Relaxed structures from a DFT study of atomic H adsorbed on Si/Ti-terminated C54-TiSi2(131) (axes a < b < c)

They can include metastable forms and reference structures, such as a clean host or a free molecule. Learned potentials proposed many of the starting structures, and made any amorphous part.

A slab (HSi48Ti24), relaxed in rev-vdW-DF2 with the first 36 atoms held:
73
Lattice="11.2998 0 0 -0.3276 9.7828 0 0 0 22.5" pbc="T T F"
Ti 2.534 0.134 6.02
Si -0.004 1.211 6
Si 8.731 2.317 6.04
Ti 6.192 3.394 6.02
Si 3.653 4.472 6
Si 1.088 5.578 6.04
Ti 9.849 6.655 6.02
Si 7.311 7.733 6
Si 4.746 8.839 6.04
Si 6.667 0.95 6.576
Si 4.103 2.057 6.615
Ti 1.564 3.134 6.596
Si 10.325 4.211 6.576
Si 7.76 5.317 6.615
Ti 5.221 6.395 6.596
Si 2.682 7.472 6.576
Si 0.117 8.578 6.615
Ti 8.879 9.656 6.596
Si 4.083 0.167 8.302
Si 1.518 1.274 8.342
Ti 10.279 2.351 8.322
Si 7.74 3.428 8.302
Si 5.175 4.535 8.342
Ti 2.636 5.612 8.322
Si 0.098 6.689 8.302
Si 8.832 7.796 8.342
Ti 6.294 8.873 8.322
Si 8.189 1.013 8.918
Ti 5.651 2.09 8.898
Si 3.112 3.168 8.878
Si 0.547 4.274 8.918
Ti 9.308 5.351 8.898
Si 6.769 6.428 8.878
Si 4.204 7.535 8.918
Ti 1.666 8.612 8.898
Si 10.427 9.69 8.878
Si 0.522 2.409 10.63
Si 4.174 5.646 10.628
Si 7.821 8.918 10.62
Si 5.605 0.247 10.671
Ti 3.042 1.313 10.692
Si 9.26 3.513 10.673
Ti 6.711 4.586 10.665
Si 1.606 6.787 10.683
Ti 10.352 7.861 10.68
Ti 9.734 1.046 11.192
Si 7.234 2.138 11.172
Si 4.638 3.234 11.219
Si 10.849 5.412 11.159
Ti 5.747 7.561 11.213
Si 3.242 8.648 11.202
Si 0.946 0.012 11.262
Ti 2.075 4.329 11.307
Si 8.25 6.535 11.282
Ti 7.122 0.279 12.886
Si 4.684 1.258 12.903
Ti 10.793 3.555 12.899
Si 8.337 4.545 12.887
Ti 3.135 6.747 12.918
Si 0.645 7.865 12.899
Si 1.956 2.441 13.001
Si 5.693 5.739 12.977
Si 9.273 9.014 12.959
Si 3.792 4.189 13.342
Ti 6.236 3.235 13.427
Ti 9.832 6.55 13.429
Ti 2.549 0.002 13.463
Si 11.234 1.056 13.497
Si 8.762 2.092 13.513
Si 0.969 5.504 13.503
Si 7.284 7.599 13.512
Si 4.738 8.602 13.522
H 2.201 5.923 14.486

A slab (HSi48Ti24), relaxed in rev-vdW-DF2 with the first 36 atoms held:
73
Lattice="11.2998 0 0 -0.3276 9.7828 0 0 0 22.5" pbc="T T F"
Ti 2.534 0.134 6.02
Si -0.004 1.211 6
Si 8.731 2.317 6.04
Ti 6.192 3.394 6.02
Si 3.653 4.472 6
Si 1.088 5.578 6.04
Ti 9.849 6.655 6.02
Si 7.311 7.733 6
Si 4.746 8.839 6.04
Si 6.667 0.95 6.576
Si 4.103 2.057 6.615
Ti 1.564 3.134 6.596
Si 10.325 4.211 6.576
Si 7.76 5.317 6.615
Ti 5.221 6.395 6.596
Si 2.682 7.472 6.576
Si 0.117 8.578 6.615
Ti 8.879 9.656 6.596
Si 4.083 0.167 8.302
Si 1.518 1.274 8.342
Ti 10.279 2.351 8.322
Si 7.74 3.428 8.302
Si 5.175 4.535 8.342
Ti 2.636 5.612 8.322
Si 0.098 6.689 8.302
Si 8.832 7.796 8.342
Ti 6.294 8.873 8.322
Si 8.189 1.013 8.918
Ti 5.651 2.09 8.898
Si 3.112 3.168 8.878
Si 0.547 4.274 8.918
Ti 9.308 5.351 8.898
Si 6.769 6.428 8.878
Si 4.204 7.535 8.918
Ti 1.666 8.612 8.898
Si 10.427 9.69 8.878
Si 0.514 2.386 10.624
Ti 10.347 7.847 10.646
Si 7.839 8.92 10.619
Si 5.608 0.258 10.682
Ti 3.046 1.317 10.693
Si 9.256 3.522 10.684
Ti 6.691 4.596 10.684
Si 4.161 5.658 10.652
Si 1.631 6.773 10.676
Ti 9.733 1.045 11.216
Si 7.226 2.159 11.185
Ti 2.074 4.29 11.238
Si 10.886 5.414 11.198
Ti 5.765 7.565 11.163
Si 3.256 8.649 11.173
Si 4.596 3.262 11.296
Si 8.266 6.523 11.265
Si 0.618 9.779 11.266
Si 0.605 7.8 12.804
Ti 7.16 0.295 12.881
Si 4.683 1.274 12.912
Ti 10.796 3.531 12.889
Si 8.328 4.549 12.9
Si 1.982 2.422 12.989
Si 5.612 5.772 12.978
Ti 3.104 6.896 13.011
Si 9.316 8.989 12.971
Si 11.254 1.058 13.515
Si 8.733 2.138 13.523
Ti 6.191 3.284 13.451
Si 3.609 4.333 13.479
Si 1.056 5.393 13.541
Ti 9.842 6.523 13.451
Si 7.296 7.568 13.463
Si 4.891 8.611 13.489
Ti 2.265 9.666 13.451
H 2.365 8.012 14.367

A slab (HSi48Ti24), relaxed in rev-vdW-DF2 with the first 36 atoms held:
73
Lattice="11.2998 0 0 -0.3276 9.7828 0 0 0 22.5" pbc="T T F"
Ti 2.534 0.134 6.02
Si -0.004 1.211 6
Si 8.731 2.317 6.04
Ti 6.192 3.394 6.02
Si 3.653 4.472 6
Si 1.088 5.578 6.04
Ti 9.849 6.655 6.02
Si 7.311 7.733 6
Si 4.746 8.839 6.04
Si 6.667 0.95 6.576
Si 4.103 2.057 6.615
Ti 1.564 3.134 6.596
Si 10.325 4.211 6.576
Si 7.76 5.317 6.615
Ti 5.221 6.395 6.596
Si 2.682 7.472 6.576
Si 0.117 8.578 6.615
Ti 8.879 9.656 6.596
Si 4.083 0.167 8.302
Si 1.518 1.274 8.342
Ti 10.279 2.351 8.322
Si 7.74 3.428 8.302
Si 5.175 4.535 8.342
Ti 2.636 5.612 8.322
Si 0.098 6.689 8.302
Si 8.832 7.796 8.342
Ti 6.294 8.873 8.322
Si 8.189 1.013 8.918
Ti 5.651 2.09 8.898
Si 3.112 3.168 8.878
Si 0.547 4.274 8.918
Ti 9.308 5.351 8.898
Si 6.769 6.428 8.878
Si 4.204 7.535 8.918
Ti 1.666 8.612 8.898
Si 10.427 9.69 8.878
Si 0.524 2.404 10.628
Si 4.174 5.643 10.628
Si 7.821 8.916 10.624
Si 5.598 0.254 10.681
Ti 3.043 1.326 10.697
Si 9.258 3.515 10.677
Ti 6.715 4.579 10.664
Si 1.61 6.784 10.685
Ti 10.355 7.862 10.679
Ti 9.733 1.048 11.197
Si 7.237 2.132 11.174
Si 4.65 3.227 11.202
Si 10.866 5.412 11.166
Ti 5.739 7.561 11.208
Si 3.237 8.655 11.198
Si 0.953 0.007 11.258
Ti 2.09 4.316 11.29
Si 8.258 6.528 11.269
Ti 7.119 0.277 12.896
Si 4.685 1.273 12.907
Ti 10.779 3.524 12.887
Si 8.338 4.546 12.885
Si 5.691 5.705 12.924
Ti 3.133 6.736 12.925
Si 1.992 2.464 13.012
Si 0.65 7.878 12.95
Si 9.278 9.017 12.958
Ti 6.233 3.241 13.427
Si 0.903 5.488 13.403
Ti 9.817 6.557 13.444
Ti 2.557 0.008 13.461
Si 11.258 1.05 13.487
Si 8.759 2.092 13.52
Si 3.767 4.238 13.467
Si 7.27 7.58 13.475
Si 4.729 8.606 13.512
H 3.185 5.401 14.444

A slab (HSi48Ti24), relaxed in rev-vdW-DF2 with the first 36 atoms held:
73
Lattice="11.2998 0 0 -0.3276 9.7828 0 0 0 22.5" pbc="T T F"
Ti 2.534 0.134 6.02
Si -0.004 1.211 6
Si 8.731 2.317 6.04
Ti 6.192 3.394 6.02
Si 3.653 4.472 6
Si 1.088 5.578 6.04
Ti 9.849 6.655 6.02
Si 7.311 7.733 6
Si 4.746 8.839 6.04
Si 6.667 0.95 6.576
Si 4.103 2.057 6.615
Ti 1.564 3.134 6.596
Si 10.325 4.211 6.576
Si 7.76 5.317 6.615
Ti 5.221 6.395 6.596
Si 2.682 7.472 6.576
Si 0.117 8.578 6.615
Ti 8.879 9.656 6.596
Si 4.083 0.167 8.302
Si 1.518 1.274 8.342
Ti 10.279 2.351 8.322
Si 7.74 3.428 8.302
Si 5.175 4.535 8.342
Ti 2.636 5.612 8.322
Si 0.098 6.689 8.302
Si 8.832 7.796 8.342
Ti 6.294 8.873 8.322
Si 8.189 1.013 8.918
Ti 5.651 2.09 8.898
Si 3.112 3.168 8.878
Si 0.547 4.274 8.918
Ti 9.308 5.351 8.898
Si 6.769 6.428 8.878
Si 4.204 7.535 8.918
Ti 1.666 8.612 8.898
Si 10.427 9.69 8.878
Si 0.508 2.392 10.622
Si 4.181 5.667 10.621
Si 7.829 8.899 10.62
Si 5.587 0.26 10.681
Ti 3.038 1.335 10.677
Si 9.263 3.513 10.676
Ti 6.708 4.577 10.658
Si 1.622 6.78 10.682
Ti 10.35 7.85 10.705
Ti 9.721 1.034 11.221
Si 7.22 2.152 11.178
Ti 2.089 4.309 11.197
Si 10.899 5.394 11.164
Si 8.289 6.476 11.238
Si 3.233 8.676 11.187
Si 0.943 0.01 11.285
Si 4.609 3.271 11.251
Ti 5.75 7.575 11.32
Ti 7.125 0.306 12.86
Si 4.646 1.34 12.921
Ti 10.786 3.548 12.894
Si 8.315 4.584 12.946
Si 5.666 5.659 12.924
Ti 3.163 6.793 12.899
Si 0.709 7.82 12.904
Si 1.969 2.489 12.958
Si 9.283 8.983 13.027
Ti 6.221 3.254 13.447
Ti 9.925 6.495 13.409
Ti 2.525 0.032 13.455
Si 11.254 1.051 13.486
Si 8.74 2.118 13.502
Si 3.607 4.308 13.487
Si 1.122 5.368 13.507
Si 7.354 7.553 13.546
Si 4.614 8.749 13.46
H 7.005 7.578 15.023

A slab (HSi48Ti24), relaxed in rev-vdW-DF2 with the first 36 atoms held:
73
Lattice="11.2998 0 0 -0.3276 9.7828 0 0 0 22.5" pbc="T T F"
Ti 2.534 0.134 6.02
Si -0.004 1.211 6
Si 8.731 2.317 6.04
Ti 6.192 3.394 6.02
Si 3.653 4.472 6
Si 1.088 5.578 6.04
Ti 9.849 6.655 6.02
Si 7.311 7.733 6
Si 4.746 8.839 6.04
Si 6.667 0.95 6.576
Si 4.103 2.057 6.615
Ti 1.564 3.134 6.596
Si 10.325 4.211 6.576
Si 7.76 5.317 6.615
Ti 5.221 6.395 6.596
Si 2.682 7.472 6.576
Si 0.117 8.578 6.615
Ti 8.879 9.656 6.596
Si 4.083 0.167 8.302
Si 1.518 1.274 8.342
Ti 10.279 2.351 8.322
Si 7.74 3.428 8.302
Si 5.175 4.535 8.342
Ti 2.636 5.612 8.322
Si 0.098 6.689 8.302
Si 8.832 7.796 8.342
Ti 6.294 8.873 8.322
Si 8.189 1.013 8.918
Ti 5.651 2.09 8.898
Si 3.112 3.168 8.878
Si 0.547 4.274 8.918
Ti 9.308 5.351 8.898
Si 6.769 6.428 8.878
Si 4.204 7.535 8.918
Ti 1.666 8.612 8.898
Si 10.427 9.69 8.878
Si 0.515 2.393 10.628
Si 4.177 5.655 10.624
Si 7.825 8.909 10.626
Si 5.602 0.264 10.681
Ti 3.044 1.334 10.682
Si 9.259 3.52 10.679
Ti 6.705 4.589 10.674
Si 1.613 6.781 10.682
Ti 10.363 7.849 10.677
Ti 9.73 1.042 11.198
Si 7.228 2.142 11.181
Ti 2.089 4.307 11.202
Si 10.886 5.405 11.177
Ti 5.737 7.565 11.221
Si 3.239 8.672 11.177
Si 0.952 -0.001 11.275
Si 4.615 3.261 11.267
Si 8.255 6.532 11.334
Ti 7.135 0.279 12.899
Si 4.676 1.303 12.923
Ti 10.794 3.55 12.895
Si 8.342 4.522 12.884
Ti 3.16 6.804 12.886
Si 0.706 7.806 12.909
Si 9.305 9.005 12.946
Si 1.986 2.487 12.97
Si 5.7 5.737 13.021
Ti 2.545 0.013 13.444
Ti 6.22 3.264 13.448
Si -0.035 1.06 13.475
Si 8.763 2.09 13.53
Si 3.642 4.321 13.453
Si 1.111 5.379 13.528
Ti 9.873 6.531 13.454
Si 4.718 8.667 13.487
Si 7.316 7.638 13.593
H 8.309 6.901 14.637
